Relaxed structures from a DFT study of these cases:
- an O vacancy with 2 N in place of 2 O beside it near the interface of amorphous HfO2 on amorphous In2O3
- an O vacancy near the interface of amorphous HfO2 on amorphous In2O3

They can include metastable forms and reference structures, such as a clean host or a free molecule. Learned potentials proposed many of the starting structures, and made any amorphous part.

A periodic cell (Hf40In52N2O155, charge +4), relaxed in r2SCAN:
249
Lattice="11 0 0 0 11 0 0 0 26.2338" pbc="T T T"
O 10.913 9.574 0.052
Hf 5.629 5.553 0.342
Hf 7.697 8.218 0.276
O 5.773 9.515 0.319
O 3.9 6.512 0.377
O 9.505 7.267 0.355
O 1.031 0.936 0.518
O 10.909 4.626 0.531
In 9.77 0.278 0.603
O 7.706 0.943 0.699
In 1.753 5.756 0.753
O 2.694 3.781 0.912
O 2.755 9.853 1.05
In 0.763 2.913 1.341
In 4.115 8.342 1.338
In 5.707 0.399 1.407
O 3.774 1.395 1.563
O 6.585 7.112 1.616
O 8.652 9.458 1.695
O 9.909 2.005 1.874
In 10.76 8.433 1.934
In 7.948 2.884 2.041
O 5.517 4.652 2.095
O 1.642 7.449 2.111
In 2.14 0.242 2.451
O 6.117 2.07 2.644
In 4.194 3.112 2.732
O 1.098 4.938 2.911
O 0.228 10.274 3.128
O 8.217 4.688 3.158
O 1.403 2.055 3.252
O 4.281 7.541 3.323
O 5.66 10.244 3.271
In 6.452 5.972 3.449
In 7.504 9.234 3.367
In 10.151 5.358 3.548
O 10.035 7.466 3.701
In 10.334 1.426 3.888
In 2.38 6.526 3.852
O 8.299 1.948 4.071
O 3.526 4.551 4.223
O 2.753 10.583 4.441
In 6.391 0.979 4.545
O 7.156 7.602 4.495
O 4.381 2.022 4.638
O 10.459 3.467 4.684
In 1.591 3.674 4.668
In 4.285 9.071 4.792
O 7.906 10.4 5.029
In 0.884 9.666 5.101
In 8.318 3.62 5.402
O 6.397 5.027 5.389
O 2.279 8.089 5.358
O 1.328 5.622 5.648
In 8.972 7.536 5.594
O 10.742 0.491 5.701
O 9.263 5.511 5.713
In 4.82 3.71 5.842
In 3.258 0.9 6.068
O 6.738 2.424 6.186
O 5.196 10.716 6.153
O 1.869 2.606 6.456
O 4.665 7.88 6.536
O 10.412 8.855 6.471
In 9.051 10.549 6.692
In 10.779 4.939 7.038
In 6.03 6.321 7.065
In 2.664 6.699 7.062
O 7.612 7.859 7.186
O 9.697 3.068 7.422
O 4.211 5.155 7.35
O 1.992 10.882 7.445
In 0.378 1.543 7.516
O 4.27 2.283 7.455
In 5.831 9.299 7.715
In 6.074 1.278 7.768
O 1.538 4.962 8.219
O 7.521 10.716 8.211
O 10.182 6.556 8.354
O 10.274 10.955 8.389
In 2.908 3.491 8.463
O 7.259 5.115 8.537
In 0.268 8.948 8.531
O 1.83 7.577 8.787
In 8.255 7.044 9.036
O 5.821 7.667 9.009
O 4.84 10.839 8.966
In 8.653 3.388 9.288
In 2.721 0.217 9.43
O 1.508 2.042 9.368
O 6.682 2.315 9.479
In 0.65 5.949 9.833
O 9.462 8.752 9.789
O 10.331 4.295 10.043
In 5.898 4.356 9.974
In 8.933 10.777 10.028
O 3.983 3.674 10.242
O 1.307 9.906 10.198
O 9.37 1.729 10.634
In 5.663 0.724 10.74
In 5.718 7.908 11.014
In 0.402 2.812 11.098
O 7.665 7.087 11.103
O 3.675 0.655 11.278
O 7.588 4.148 11.262
O 5.278 5.869 11.371
O 6.495 9.825 11.382
O 1.524 4.777 11.487
O 0.309 7.184 11.583
In 1.805 8.656 11.695
In 9.376 8.012 11.868
In 3.523 4.915 11.96
O 9.124 10.063 12.238
O 6.72 1.344 12.387
In 8.394 2.604 12.42
O 1.183 1.714 12.796
In 7.309 5.596 12.754
In 3.248 1.749 12.947
O 10.262 3.528 12.854
O 4.646 8.267 12.869
In 0.02 5.456 13.069
O 9.144 6.452 13.231
N 3.242 7.903 13.183
In 7.268 10.535 13.197
O 4.336 3.492 13.26
O 1.122 9.62 13.333
O 3.176 6.506 13.491
In 10.416 10.585 13.861
O 9.336 1.377 13.975
O 7.308 3.511 14.182
O 5.804 5.887 14.211
O 1.458 4.106 14.288
O 3.87 0.612 14.519
Hf 0.294 2.505 14.583
O 0.472 6.455 14.857
Hf 4.831 7.73 14.911
In 2.357 10.033 14.935
Hf 5.406 4.005 14.951
O 9.354 9.177 15.019
O 7.081 0.132 15.156
O 0.733 0.4 15.326
Hf 2.204 5.559 15.519
Hf 8.082 2.11 15.586
O 9.754 3.411 15.586
O 6.621 8.143 15.622
O 3.573 3.942 15.925
O 9.04 6.09 16.121
Hf 10.474 7.766 16.079
N 4.097 9.419 16.054
Hf 5.008 0.399 16.219
O 6.001 2.372 16.215
O 1.454 8.375 16.156
O 3.705 6.793 16.262
O 9.289 0.787 16.604
O 1.013 2.41 16.597
O 6.064 5.088 16.689
Hf 8.309 10.052 16.701
Hf 7.296 6.804 16.943
Hf 9.499 4.504 17.248
O 1.575 5.015 17.277
O 8.718 8.157 17.413
O 10.468 9.725 17.351
Hf 0.336 0.594 17.488
O 3.681 1.116 17.497
O 8.144 3.014 17.474
Hf 2.938 8.422 17.511
O 6.331 10.412 17.477
Hf 2.637 3.112 17.592
O 10.987 7.042 17.996
Hf 6.441 3.825 18.135
O 1.893 10.129 18.169
O 7.907 5.358 18.442
O 4.519 3.344 18.542
O 6.468 7.611 18.698
O 10.639 4.278 18.82
O 8.326 10.142 18.936
O 10.178 1.427 19.038
O 1.631 1.624 18.959
O 2.799 6.811 19.005
Hf 10.079 8.651 19.09
Hf 1.031 5.823 19.247
Hf 6.272 9.614 19.311
O 4.057 9.028 19.359
Hf 3.1 0.204 19.455
O 2.217 3.981 19.54
O 5.138 0.217 19.804
Hf 0.289 2.858 20.097
O 6.121 4.554 20.11
O 9.019 7.314 20.061
Hf 7.232 6.42 20.272
Hf 8.918 0.591 20.405
O 10.492 10.094 20.447
Hf 4.134 3.685 20.462
O 0.497 7.666 20.511
O 7.249 1.914 20.566
Hf 3.746 7.394 20.695
O 3.609 1.801 20.905
O 0.355 5.02 21.122
O 7.089 10.27 21.145
O 5.617 7.301 21.19
O 2.034 10.76 21.2
O 9.619 2.508 21.302
O 8.569 5.167 21.304
Hf 5.705 0.922 21.631
O 3.498 5.274 21.563
Hf 7.516 3.581 21.819
Hf 0.828 9.245 21.841
Hf 9.922 6.619 21.922
O 1.088 2.546 21.965
O 2.681 8.19 22.094
O 5.431 2.962 22.165
O 7.873 7.627 22.15
O 9.234 0.251 22.403
Hf 2.532 1.174 22.748
O 10.013 8.626 22.717
O 4.295 10.995 22.722
Hf 1.317 4.513 22.946
O 6.421 5.086 22.888
Hf 8.073 9.651 22.945
O 0.718 6.57 23.105
Hf 10.249 1.863 23.253
Hf 6.433 7.027 23.416
O 6.795 0.506 23.544
O 3.033 3.051 23.505
Hf 4.453 4.602 23.474
O 8.242 2.997 23.558
O 0.816 0.611 23.698
O 4.496 6.681 23.706
O 6.179 9.029 23.69
O 1.123 9.082 23.939
O 10.839 3.747 23.998
O 9.335 6.327 23.983
Hf 2.557 7.402 24.087
O 2.591 5.313 24.305
Hf 5.006 10.43 24.566
O 3.124 0.689 24.8
Hf 10.449 7.951 24.781
O 3.476 9.087 24.927
O 8.582 9.116 24.869
O 9.383 1.261 25.012
Hf 7.434 1.886 25.099
O 5.053 4.045 25.326
In 9.42 4.757 25.339
O 6.862 6.672 25.362
Hf 1.75 10.332 25.512
O 5.482 1.244 25.609
O 1.2 7.242 25.639
In 3.646 2.435 25.831
O 7.794 3.717 26.231

A periodic cell (Hf40In52N2O155, charge +4), relaxed in r2SCAN:
249
Lattice="11 0 0 0 11 0 0 0 26.2338" pbc="T T T"
O 10.88 9.515 0.014
Hf 7.696 8.183 0.248
O 5.822 9.51 0.241
Hf 5.533 5.547 0.345
O 9.501 7.197 0.305
O 1.058 0.856 0.538
O 10.957 4.597 0.462
O 3.841 6.521 0.506
In 9.8 0.244 0.638
O 7.712 0.894 0.737
In 1.767 5.731 0.698
O 2.699 3.725 0.977
O 2.778 9.708 1.118
In 5.705 0.387 1.382
In 0.755 2.895 1.357
In 4.315 8.339 1.452
O 3.759 1.318 1.569
O 6.451 7.246 1.656
O 8.651 9.395 1.676
O 9.896 2.004 1.861
In 10.69 8.391 1.934
In 7.925 2.897 2.047
O 5.528 4.657 2.102
O 1.502 7.347 2.134
In 2.123 0.19 2.452
O 6.083 2.065 2.62
In 4.158 3.104 2.693
O 1.036 4.892 2.9
O 8.2 4.738 3.085
O 0.182 10.247 3.074
O 5.585 10.174 3.179
O 1.374 2.017 3.255
In 7.447 9.195 3.326
O 4.232 7.507 3.417
In 6.426 5.973 3.466
In 10.118 5.369 3.582
O 9.982 7.479 3.73
In 10.289 1.441 3.879
In 2.344 6.495 3.858
O 8.253 1.996 4.061
O 3.484 4.534 4.186
In 6.326 0.968 4.516
O 7.113 7.603 4.508
O 2.678 10.565 4.453
O 4.324 2.009 4.613
O 10.423 3.461 4.689
In 1.558 3.651 4.65
In 4.213 9.059 4.855
O 7.861 10.444 4.919
In 0.794 9.64 5.056
In 8.273 3.619 5.44
O 6.375 5.022 5.403
O 2.207 8.084 5.355
O 1.28 5.61 5.615
In 8.916 7.531 5.622
O 10.697 0.491 5.667
O 9.226 5.507 5.689
In 4.776 3.708 5.803
In 3.183 0.896 6.061
O 5.105 10.692 6.115
O 6.672 2.41 6.155
O 1.813 2.61 6.443
O 10.335 8.889 6.462
O 4.585 7.883 6.62
In 8.97 10.582 6.621
In 10.754 4.936 7.018
In 5.972 6.3 7.116
In 2.599 6.736 7.06
O 7.536 7.857 7.179
O 4.138 5.162 7.262
O 4.197 2.294 7.446
O 9.639 3.087 7.388
In 0.319 1.571 7.506
O 1.881 10.889 7.461
In 5.999 1.294 7.744
In 5.749 9.284 7.794
O 7.409 10.721 8.064
O 1.529 5.042 8.196
O 10.1 6.465 8.336
O 10.117 0.062 8.351
In 2.922 3.589 8.46
In 0.279 9.181 8.496
O 7.243 5.108 8.557
O 1.713 7.672 8.741
O 4.739 10.868 8.93
In 8.228 7.083 9.024
O 5.846 7.602 9.071
O 1.514 2.136 9.342
In 8.673 3.384 9.284
In 2.69 0.318 9.425
O 6.617 2.342 9.471
O 9.495 8.785 9.709
In 0.616 6.001 9.807
O 10.399 4.267 9.998
In 8.708 10.735 9.983
In 5.987 4.409 10.104
O 3.987 4.081 10.186
O 1.231 10.087 10.204
O 9.327 1.688 10.611
In 5.656 0.794 10.689
O 6.781 10.009 10.875
In 0.401 2.825 11.105
O 7.751 7.123 11.091
In 5.72 7.936 11.114
O 3.68 0.907 11.228
O 7.764 4.104 11.214
O 0.348 7.23 11.521
N 3.61 7.537 11.546
In 1.904 8.681 11.502
O 1.55 4.816 11.557
O 5.651 5.761 11.794
In 9.456 8.059 11.79
In 3.563 5.342 11.866
O 9.092 10.05 12.262
In 8.373 2.498 12.384
O 6.627 1.316 12.451
In 7.581 5.578 12.72
O 1.182 1.738 12.803
In 3.252 1.984 12.904
O 10.221 3.564 12.864
In 0.096 5.503 13.039
In 7.132 10.402 13.067
O 4.251 3.746 13.227
O 5.907 8.709 13.153
O 1.219 9.583 13.232
O 9.308 6.552 13.275
In 10.444 10.554 13.75
O 9.343 1.37 13.954
O 7.215 3.559 14.143
O 1.376 4.089 14.317
O 3.821 0.719 14.463
Hf 0.187 2.485 14.55
O 3.988 6.148 14.588
O 6.622 6.117 14.606
Hf 5.272 7.772 14.742
O 0.748 6.595 14.8
In 2.338 10.227 14.826
Hf 5.356 4.258 14.868
O 9.454 9.126 14.992
O 7.07 0.152 15.079
O 0.66 0.454 15.284
Hf 2.299 5.4 15.428
Hf 7.981 2.062 15.512
O 9.637 3.345 15.579
N 4.202 9.426 15.683
O 3.564 3.782 15.932
Hf 10.625 7.822 16.024
O 6.755 8.345 15.96
Hf 5.002 0.614 16.135
O 5.89 2.48 16.108
O 9.401 5.961 16.149
O 1.544 8.675 16.067
Hf 7.515 6.59 16.529
O 9.192 0.774 16.587
O 0.887 2.495 16.625
O 4.081 8.354 16.568
Hf 8.265 9.957 16.622
O 5.835 5.237 16.756
Hf 9.474 4.317 17.297
O 1.831 5.17 17.34
O 10.394 9.746 17.311
O 8.79 8.009 17.373
O 6.263 10.585 17.385
Hf 0.183 0.665 17.478
O 3.583 1.036 17.451
O 7.975 2.981 17.463
Hf 2.586 3.137 17.624
Hf 2.384 8.478 17.866
O 0.496 7.405 18.016
Hf 6.298 3.877 18.088
O 7.83 5.43 18.29
O 1.638 10.241 18.332
O 4.455 3.24 18.581
O 10.722 4.371 18.788
O 8.304 10.127 18.857
O 10.116 1.518 19.031
O 1.584 1.718 18.97
Hf 10.054 8.651 19.075
O 2.92 6.843 19.218
O 6.087 7.829 19.237
Hf 6.284 9.819 19.212
O 3.836 9.286 19.309
Hf 1.137 5.82 19.362
Hf 3.056 0.317 19.505
O 2.237 4.039 19.594
O 5.114 0.324 19.835
O 9.069 7.204 19.976
O 6.122 4.502 20.077
Hf 0.286 2.906 20.172
Hf 7.201 6.412 20.237
Hf 8.914 0.598 20.438
O 10.443 10.059 20.439
O 0.489 7.619 20.537
O 7.26 1.877 20.643
Hf 4.134 3.655 20.554
Hf 4.06 7.698 20.593
O 3.529 1.809 20.973
O 0.325 4.977 21.143
O 7.085 10.273 21.104
O 1.995 10.737 21.218
O 9.64 2.472 21.324
O 8.5 5.142 21.319
O 5.515 6.715 21.463
Hf 5.715 0.881 21.702
Hf 0.856 9.185 21.841
Hf 7.497 3.541 21.881
O 3.263 4.851 21.895
Hf 9.902 6.576 21.906
O 1.116 2.527 22.007
O 7.818 7.598 22.038
O 2.782 8.074 22.026
O 5.409 2.906 22.189
O 9.213 0.203 22.405
O 10.008 8.574 22.694
O 4.275 10.92 22.707
Hf 2.507 1.103 22.834
Hf 8.035 9.588 22.917
Hf 1.347 4.481 23.008
O 0.69 6.513 23.137
O 6.472 4.857 23.172
Hf 10.24 1.809 23.3
Hf 6.503 6.855 23.435
O 8.245 2.828 23.541
O 6.782 0.373 23.551
Hf 4.448 4.468 23.614
O 6.142 8.882 23.62
O 0.794 0.554 23.725
O 3.015 2.884 23.78
O 9.246 6.303 23.931
O 4.57 6.505 23.946
O 1.175 9.027 23.884
O 10.788 3.699 23.996
Hf 2.611 7.325 24.068
O 2.534 5.253 24.458
Hf 5.016 10.322 24.566
O 3.131 0.491 24.843
Hf 10.458 7.908 24.751
O 8.55 9.042 24.825
O 3.512 8.956 24.932
O 9.379 1.161 25.035
Hf 7.441 1.814 25.14
In 9.413 4.752 25.345
O 6.891 6.588 25.44
O 4.995 3.948 25.492
O 5.476 1.18 25.577
O 1.235 7.294 25.626
Hf 1.787 10.154 25.584
In 3.571 2.307 25.865
O 7.844 3.623 26.2

A periodic cell (Hf40In52N2O155, charge +4), relaxed in r2SCAN:
249
Lattice="11 0 0 0 11 0 0 0 26.2338" pbc="T T T"
O 7.79 3.639 0.007
O 10.88 9.499 0.033
Hf 7.702 8.129 0.285
O 5.802 9.418 0.301
Hf 5.681 5.421 0.351
O 9.53 7.195 0.375
O 0.018 4.555 0.453
O 3.962 6.371 0.485
O 1.041 0.828 0.579
In 1.848 5.676 0.629
In 9.791 0.238 0.665
O 7.699 0.898 0.735
O 2.746 3.677 0.985
O 2.795 9.708 1.099
In 5.722 0.315 1.427
In 0.788 2.88 1.406
In 4.209 8.226 1.377
O 3.793 1.284 1.596
O 6.572 7.055 1.617
O 8.657 9.399 1.68
O 9.9 2.002 1.902
In 10.777 8.346 1.94
In 7.915 2.861 2.088
O 5.627 4.552 2.127
O 1.637 7.316 2.063
In 2.141 0.171 2.459
O 6.113 1.981 2.679
In 4.212 3.06 2.722
O 1.059 4.827 2.902
O 0.23 10.198 3.075
O 8.244 4.686 3.158
O 1.396 1.988 3.29
O 5.647 10.177 3.277
O 4.317 7.482 3.377
In 7.524 9.234 3.371
In 6.455 5.964 3.473
In 10.168 5.353 3.599
In 2.393 6.469 3.816
O 10.11 7.468 3.758
In 10.32 1.474 3.93
O 8.282 1.984 4.124
O 3.545 4.534 4.181
O 7.214 7.591 4.483
O 2.729 10.579 4.475
In 6.368 0.961 4.607
O 4.372 2.027 4.673
In 1.62 3.643 4.653
O 10.474 3.47 4.786
In 4.277 9.066 4.814
In 0.848 9.627 5.039
O 7.922 10.436 4.992
O 2.281 8.079 5.309
In 8.287 3.66 5.429
O 6.402 5.055 5.427
O 1.355 5.619 5.601
In 9.001 7.563 5.635
O 10.783 0.509 5.693
O 9.253 5.534 5.69
In 4.811 3.734 5.841
In 3.247 0.899 6.106
O 6.717 2.455 6.23
O 5.144 10.716 6.155
O 1.9 2.627 6.456
O 10.417 8.93 6.483
O 4.651 7.934 6.611
In 9.059 10.626 6.664
In 10.817 4.944 6.965
In 2.654 6.771 7.036
In 6.032 6.371 7.107
O 7.593 7.918 7.171
O 4.205 5.213 7.291
In 0.393 1.644 7.525
O 4.251 2.331 7.519
O 9.717 3.137 7.471
O 1.954 10.929 7.538
In 5.81 9.377 7.78
In 6.085 1.425 7.901
O 7.487 10.821 8.091
O 1.579 5.055 8.186
O 10.168 6.493 8.257
O 10.208 0.151 8.387
In 3.007 3.66 8.514
In 0.425 9.287 8.489
O 7.311 5.2 8.607
O 1.81 7.726 8.73
In 8.346 7.159 8.992
O 4.85 10.966 9.038
O 5.899 7.7 9.09
In 8.724 3.535 9.32
O 1.579 2.219 9.394
In 2.786 0.399 9.481
O 6.69 2.488 9.633
O 9.59 8.863 9.634
In 0.673 6.091 9.737
In 8.789 10.87 9.979
O 10.387 4.452 10.128
O 4.128 4.2 10.209
In 6.085 4.647 10.209
O 1.34 10.128 10.244
O 9.371 1.876 10.653
In 5.721 0.913 10.878
O 6.897 10.155 10.91
In 5.88 8.276 11.048
In 0.384 2.904 11.099
O 7.906 7.189 11.072
O 3.711 0.991 11.309
O 7.743 4.381 11.429
O 1.649 4.833 11.508
O 0.48 7.263 11.51
In 2.063 8.737 11.529
In 9.617 8.231 11.697
O 5.545 6.033 12.042
In 3.613 4.926 12.099
O 9.295 10.259 12.052
N 3.944 8.333 12.181
In 8.362 2.689 12.439
O 6.824 1.272 12.592
O 1.029 1.673 12.805
O 10.253 3.726 12.903
In 7.635 5.958 12.87
In 0.225 5.565 12.987
In 3.123 1.807 13.081
O 4.476 3.34 13.237
O 6.61 8.444 13.16
O 1.098 9.513 13.242
In 7.436 10.371 13.237
O 9.469 6.93 13.435
In 10.599 10.936 13.493
Hf 4.891 7.466 13.695
O 9.335 1.593 14.022
O 3.868 5.729 14.131
O 1.548 4.061 14.238
O 7.256 3.703 14.256
Hf 0.203 2.682 14.633
O 3.759 0.646 14.677
O 6.443 6.243 14.727
O 9.089 9.552 14.666
Hf 5.322 4.232 14.905
O 0.648 6.425 14.868
In 2.191 10.132 14.89
O 6.999 0.374 15.235
O 5.037 9.033 15.177
O 0.656 0.576 15.256
Hf 10.25 7.889 15.343
Hf 8.033 2.289 15.569
Hf 2.343 5.499 15.585
O 9.716 3.671 15.655
N 4.235 9.77 15.743
O 0.984 8.812 15.923
O 3.551 3.772 15.984
O 5.95 2.629 16.229
O 8.955 6.441 16.244
O 3.153 7.245 16.219
Hf 5.034 0.785 16.378
O 9.307 0.933 16.603
Hf 8.196 10.246 16.562
O 0.911 2.553 16.658
Hf 6.991 6.74 16.698
O 5.604 5.22 16.831
O 6.96 8.652 17
O 9.682 8.927 17.018
Hf 9.397 4.707 17.32
O 1.751 5.059 17.443
Hf 0.174 0.831 17.463
O 3.444 0.981 17.542
O 8.069 3.195 17.48
Hf 2.052 8.182 17.563
Hf 2.575 3.142 17.698
O 6.214 10.959 17.755
Hf 6.278 3.899 18.112
O 0.304 7.201 18.1
O 7.658 5.553 18.304
O 1.017 10.129 18.264
O 4.476 3.168 18.572
O 3.361 9.243 18.655
O 8.52 10.337 18.706
O 10.594 4.382 18.824
O 1.518 1.66 18.989
O 5.719 7.588 19.034
Hf 10.021 8.683 19.018
O 10.087 1.528 19.077
Hf 6.624 9.446 19.076
O 2.749 6.895 19.289
Hf 2.827 0.072 19.381
Hf 1.11 5.775 19.439
O 8.252 7.888 19.473
O 2.215 3.929 19.654
O 6.052 4.457 20.129
Hf 0.223 2.888 20.181
Hf 7.035 6.455 20.306
O 4.923 10.042 20.287
Hf 4.037 8.039 20.357
Hf 8.918 0.559 20.45
O 10.379 9.967 20.517
O 7.153 1.76 20.597
Hf 4.161 3.458 20.561
O 0.043 7.429 20.577
O 3.828 1.457 20.672
O 7.293 10.175 21.009
O 8.504 5.129 21.12
O 0.299 4.845 21.222
O 1.918 10.648 21.218
O 9.568 2.452 21.368
O 5.417 7.019 21.425
Hf 5.696 0.57 21.601
Hf 7.46 3.479 21.794
Hf 0.785 9.045 21.835
O 3.267 4.657 21.904
O 2.67 8.05 21.897
O 1.149 2.402 21.962
O 7.885 7.43 22.047
Hf 9.891 6.384 22.082
O 5.379 2.771 22.197
O 9.247 0.155 22.463
O 9.988 8.453 22.787
O 4.233 10.911 22.797
Hf 2.468 0.999 22.86
O 6.424 4.908 22.942
Hf 8.099 9.53 22.918
Hf 1.406 4.361 23.012
O 0.763 6.434 23.094
Hf 10.217 1.76 23.329
Hf 6.368 6.891 23.397
O 6.766 0.338 23.482
O 8.177 2.871 23.542
Hf 4.465 4.378 23.572
O 6.169 8.901 23.574
O 0.792 0.554 23.831
O 2.995 2.797 23.778
O 4.497 6.444 23.849
O 1.157 9.016 23.862
O 10.804 3.631 23.985
Hf 2.584 7.278 23.963
O 9.364 6.197 24.054
O 2.544 5.187 24.471
Hf 5.007 10.281 24.588
Hf 10.461 7.892 24.826
O 3.123 0.447 24.898
O 3.51 8.89 24.901
O 8.546 9.011 24.852
O 9.34 1.19 25.063
Hf 7.389 1.808 25.119
O 5.082 3.849 25.432
In 9.45 4.611 25.384
O 6.871 6.586 25.359
O 5.482 1.092 25.597
O 1.274 7.272 25.596
Hf 1.779 10.115 25.588
In 3.59 2.263 25.876

A periodic cell (Hf40In52N2O155, charge +4), relaxed in r2SCAN:
249
Lattice="11 0 0 0 11 0 0 0 26.2338" pbc="T T T"
O 10.854 9.547 0.088
Hf 5.263 5.516 0.211
O 5.804 9.555 0.261
O 10.923 4.595 0.449
O 9.512 7.278 0.411
Hf 7.743 8.259 0.391
O 1.058 0.859 0.547
In 9.78 0.304 0.557
O 7.702 0.895 0.631
O 3.692 6.62 0.607
O 2.718 3.779 0.947
In 1.631 5.823 0.9
O 2.82 9.72 1.233
In 5.704 0.426 1.35
In 0.776 2.912 1.346
In 4.39 8.386 1.544
O 3.746 1.356 1.554
O 9.905 2.018 1.822
O 8.649 9.522 1.78
In 7.942 2.918 1.977
O 5.474 4.776 2.028
O 6.496 7.593 1.951
In 10.634 8.523 2.053
O 1.388 7.455 2.296
In 2.141 0.235 2.504
O 6.083 2.133 2.551
In 4.154 3.168 2.663
O 1.029 4.915 2.903
O 8.185 4.742 3.07
O 0.204 10.331 3.23
O 5.565 10.258 3.21
O 1.376 2.057 3.272
In 6.455 5.997 3.428
In 7.359 9.131 3.389
In 10.098 5.383 3.547
O 4.166 7.56 3.497
O 9.78 7.462 3.694
In 10.28 1.412 3.847
In 2.301 6.582 3.939
O 8.257 1.99 4.002
O 3.466 4.577 4.208
In 6.355 1.002 4.461
O 2.716 10.622 4.487
O 4.343 2.066 4.578
O 10.4 3.479 4.637
In 1.532 3.691 4.669
O 6.994 7.575 4.689
In 4.227 9.127 4.883
O 7.863 10.427 4.938
In 0.88 9.789 5.246
In 8.325 3.614 5.421
O 6.407 5.014 5.354
O 2.204 8.146 5.525
In 8.917 7.554 5.614
O 10.645 0.574 5.731
O 1.301 5.64 5.673
In 4.789 3.768 5.787
O 9.254 5.529 5.775
In 3.215 1.002 6.047
O 6.697 2.439 6.1
O 5.136 10.756 6.109
O 1.76 2.718 6.527
O 10.348 8.903 6.475
O 4.617 7.934 6.624
In 8.963 10.601 6.645
In 6.082 6.409 6.946
In 10.772 4.99 7.11
In 2.732 6.729 7.087
O 7.635 7.945 7.232
O 4.257 5.217 7.333
O 4.204 2.389 7.401
O 9.625 3.123 7.406
O 1.921 10.956 7.369
In 0.278 1.568 7.552
In 6.003 1.35 7.681
In 5.785 9.378 7.765
O 7.436 10.811 8.074
O 1.585 5.202 8.26
O 10.245 6.721 8.415
O 10.168 10.957 8.434
In 2.843 3.569 8.466
O 7.25 5.208 8.513
In 10.997 8.891 8.55
O 4.755 10.962 8.861
O 5.836 7.736 9.024
In 8.188 7.112 9.083
O 1.911 7.665 9.138
In 8.549 3.411 9.293
In 2.693 0.246 9.357
O 1.456 2.072 9.367
O 6.565 2.443 9.381
O 10.336 4.265 9.879
In 5.796 4.55 9.916
O 9.363 8.792 9.881
In 0.573 5.945 9.96
O 1.422 9.679 10.026
In 8.675 10.788 10.034
N 2.453 8.619 10.062
O 3.899 3.855 10.242
In 5.62 0.916 10.633
O 9.249 1.751 10.626
O 6.757 10.123 10.829
In 5.737 8.152 11.001
In 0.321 2.831 11.098
O 7.609 7.148 11.116
O 3.637 0.753 11.177
O 7.483 4.156 11.212
O 5.205 6.08 11.34
O 1.48 4.829 11.539
O 0.154 7.173 11.65
In 3.472 5.172 12.032
In 9.276 8.058 11.982
In 1.935 8.123 12.217
O 8.985 10.08 12.348
O 6.551 1.359 12.423
In 8.276 2.58 12.435
In 7.196 5.627 12.679
O 1.216 1.858 12.799
In 3.282 1.962 12.774
O 10.163 3.556 12.775
O 5.493 8.883 12.947
In 10.838 5.459 13.13
In 6.967 10.435 13.084
O 4.332 3.671 13.17
O 8.978 6.453 13.273
O 1.25 9.705 13.267
O 3.103 6.872 13.47
In 10.378 10.586 13.832
O 9.401 1.469 13.984
O 5.721 5.91 14.134
O 7.291 3.533 14.161
O 3.942 0.936 14.423
O 1.297 4.317 14.387
Hf 0.261 2.605 14.587
O 0.396 6.724 14.64
Hf 4.901 7.814 14.63
In 2.444 10.461 14.791
Hf 5.364 4.038 14.926
O 9.408 9.164 15.024
O 7.125 0.184 15.074
O 0.679 0.452 15.246
Hf 2.136 5.9 15.497
Hf 8.112 2.16 15.587
O 6.604 8.165 15.568
O 9.745 3.482 15.657
N 4.055 9.517 15.696
O 3.541 4.092 15.852
Hf 5.116 0.454 16.08
O 9.008 6.108 16.106
Hf 10.404 7.724 16.13
O 6.016 2.414 16.188
O 3.872 6.886 16.164
O 1.463 7.828 16.404
O 1.068 2.413 16.543
O 9.309 0.785 16.578
O 6.064 5.078 16.632
Hf 8.298 10.065 16.621
Hf 7.218 6.825 16.887
O 1.633 5.151 17.276
Hf 3.091 8.476 17.274
Hf 0.347 0.585 17.432
O 3.793 1.142 17.363
Hf 9.434 4.586 17.352
O 8.636 8.193 17.39
O 10.513 9.66 17.36
O 6.329 10.396 17.374
O 8.12 3.024 17.516
Hf 2.623 3.293 17.476
O 1.978 10.246 17.777
Hf 6.395 3.842 18.114
O 10.699 6.87 18.102
O 4.467 3.328 18.505
O 7.82 5.383 18.462
O 6.401 7.593 18.598
O 10.702 4.243 18.794
O 1.672 1.625 18.912
O 4.171 9.268 18.869
O 8.32 10.199 18.877
O 10.228 1.405 19.011
O 2.69 7.106 19.116
Hf 9.984 8.634 19.11
Hf 3.202 0.253 19.155
Hf 6.297 9.586 19.238
Hf 1.03 5.898 19.275
O 2.218 4.043 19.506
O 5.201 0.241 19.769
Hf 0.352 2.841 20.046
O 5.991 4.576 20.114
O 8.74 7.484 20.088
Hf 8.919 0.586 20.348
Hf 6.979 6.521 20.318
Hf 4.06 3.629 20.46
O 10.488 10.109 20.452
O 7.24 1.919 20.566
O 0.298 7.642 20.573
Hf 3.497 8.194 20.569
O 2.394 10.018 20.739
O 3.555 1.7 20.893
O 5.373 7.737 20.877
O 0.305 5.08 21.121
O 7.066 10.222 21.105
O 9.675 2.468 21.246
O 8.469 5.197 21.215
Hf 5.717 0.858 21.602
Hf 7.436 3.603 21.759
O 3.253 4.84 21.832
O 1.185 2.626 21.942
Hf 9.786 6.635 21.867
Hf 0.767 9.332 21.942
O 5.392 2.895 22.182
O 7.695 7.557 22.174
O 2.496 7.878 22.259
O 9.099 0.223 22.353
Hf 2.597 1.188 22.732
O 9.921 8.592 22.746
O 4.265 10.922 22.69
O 0.778 0.306 22.833
O 6.309 5.146 22.766
Hf 1.254 4.559 22.91
Hf 7.962 9.587 22.907
Hf 10.244 1.77 23.102
O 0.353 6.428 23.352
O 6.752 0.328 23.533
O 8.162 2.908 23.455
Hf 4.411 4.506 23.501
O 6.112 8.82 23.726
O 3.026 2.852 23.772
Hf 6.705 6.842 23.772
O 10.794 3.6 23.943
O 8.92 6.273 24.018
O 1.078 9.033 24.035
O 4.697 6.439 24.246
Hf 2.597 7.327 24.217
O 2.541 5.276 24.307
Hf 4.994 10.297 24.541
O 2.906 0.47 24.77
Hf 10.397 7.869 24.799
O 9.411 1.147 24.887
O 8.472 8.981 24.863
Hf 7.427 1.778 25.028
O 3.518 8.956 25.014
In 9.43 4.625 25.246
O 4.995 3.88 25.37
O 5.411 1.156 25.519
O 1.206 7.303 25.723
Hf 1.808 10.061 25.747
In 3.527 2.273 25.821
O 6.86 6.555 25.797
O 7.876 3.535 26.131
